Relaxed structures from a DFT study of the Al vacancy on Al-terminated D022 Al3Nb(110)

They can include metastable forms and reference structures, such as a clean host or a free molecule. Learned potentials proposed many of the starting structures, and made any amorphous part.

A slab (Al47Nb16), relaxed in r2SCAN with the first 32 atoms held:
63
Lattice="10.1489 0 0 4.3537 9.1676 0 0 0 24" pbc="T T F"
Al 0 0 6.5
Al 5.074 0 6.5
Nb 3.626 2.292 6.5
Nb 8.7 2.292 6.5
Al 2.177 4.584 6.5
Al 7.251 4.584 6.5
Nb 5.803 6.876 6.5
Nb 10.877 6.876 6.5
Al 2.537 0 7.856
Al 7.612 0 7.856
Al 1.088 2.292 7.856
Al 6.163 2.292 7.856
Al 4.714 4.584 7.856
Al 9.789 4.584 7.856
Al 3.265 6.876 7.856
Al 8.34 6.876 7.856
Nb 0 0 9.211
Nb 5.074 0 9.211
Al 3.626 2.292 9.211
Al 8.7 2.292 9.211
Nb 2.177 4.584 9.211
Nb 7.251 4.584 9.211
Al 5.803 6.876 9.211
Al 10.877 6.876 9.211
Al 2.537 0 10.567
Al 7.612 0 10.567
Al 1.088 2.292 10.567
Al 6.163 2.292 10.567
Al 4.714 4.584 10.567
Al 9.789 4.584 10.567
Al 3.265 6.876 10.567
Al 8.34 6.876 10.567
Al 0.01 0.006 11.911
Al 5.073 0 11.911
Nb 3.627 2.287 11.931
Nb 8.7 2.295 11.93
Al 7.253 4.583 11.911
Al 12.317 4.576 11.91
Nb 5.804 6.868 11.923
Nb 10.877 6.882 11.923
Al 2.532 0 13.235
Al 6.163 2.291 13.247
Al 4.702 4.588 13.245
Al 9.795 4.581 13.235
Al 3.266 6.875 13.247
Al 8.34 6.874 13.248
Al 11.979 9.161 13.245
Al 1.089 2.291 13.403
Nb 5.086 0.004 14.641
Nb 7.241 4.576 14.641
Nb 12.304 4.62 14.598
Nb 4.377 9.128 14.599
Al 3.59 2.273 14.799
Al 8.735 2.307 14.798
Al 5.793 6.852 14.82
Al 10.888 6.895 14.82
Al 9.81 4.603 15.831
Al 3.267 6.874 15.85
Al 6.872 9.143 15.831
Al 7.662 0.018 15.876
Al 6.163 2.29 15.87
Al 4.665 4.562 15.876
Al 8.341 6.873 15.859

A slab (Al47Nb16), relaxed in r2SCAN with the first 32 atoms held:
63
Lattice="10.1489 0 0 4.3537 9.1676 0 0 0 24" pbc="T T F"
Al 0 0 6.5
Al 5.074 0 6.5
Nb 3.626 2.292 6.5
Nb 8.7 2.292 6.5
Al 2.177 4.584 6.5
Al 7.251 4.584 6.5
Nb 5.803 6.876 6.5
Nb 10.877 6.876 6.5
Al 2.537 0 7.856
Al 7.612 0 7.856
Al 1.088 2.292 7.856
Al 6.163 2.292 7.856
Al 4.714 4.584 7.856
Al 9.789 4.584 7.856
Al 3.265 6.876 7.856
Al 8.34 6.876 7.856
Nb 0 0 9.211
Nb 5.074 0 9.211
Al 3.626 2.292 9.211
Al 8.7 2.292 9.211
Nb 2.177 4.584 9.211
Nb 7.251 4.584 9.211
Al 5.803 6.876 9.211
Al 10.877 6.876 9.211
Al 2.537 0 10.567
Al 7.612 0 10.567
Al 1.088 2.292 10.567
Al 6.163 2.292 10.567
Al 4.714 4.584 10.567
Al 9.789 4.584 10.567
Al 3.265 6.876 10.567
Al 8.34 6.876 10.567
Al 0.014 0.009 11.924
Al 5.068 0.01 11.927
Nb 3.626 2.292 11.881
Nb 8.7 2.292 11.932
Al 2.184 4.573 11.927
Al 7.238 4.575 11.924
Nb 5.803 6.876 11.931
Nb 10.877 6.875 11.935
Al 2.569 0.011 13.246
Al 1.111 2.316 13.245
Al 6.14 2.268 13.246
Al 4.683 4.574 13.246
Al 9.779 4.585 13.252
Al 8.337 6.867 13.252
Al 13.417 6.885 13.252
Al 11.975 9.166 13.252
Nb 12.282 4.653 14.647
Nb 9.473 9.098 14.648
Nb 0.052 0.032 14.655
Nb 7.2 4.551 14.655
Al 8.701 2.292 14.835
Al 5.803 6.875 14.834
Al 10.877 6.876 14.856
Al 2.679 0.105 15.832
Al 6.007 2.209 15.832
Al 1.249 2.373 15.831
Al 4.572 4.475 15.831
Al 9.767 4.599 15.873
Al 8.345 6.849 15.873
Al 13.41 6.902 15.873
Al 11.988 9.152 15.873
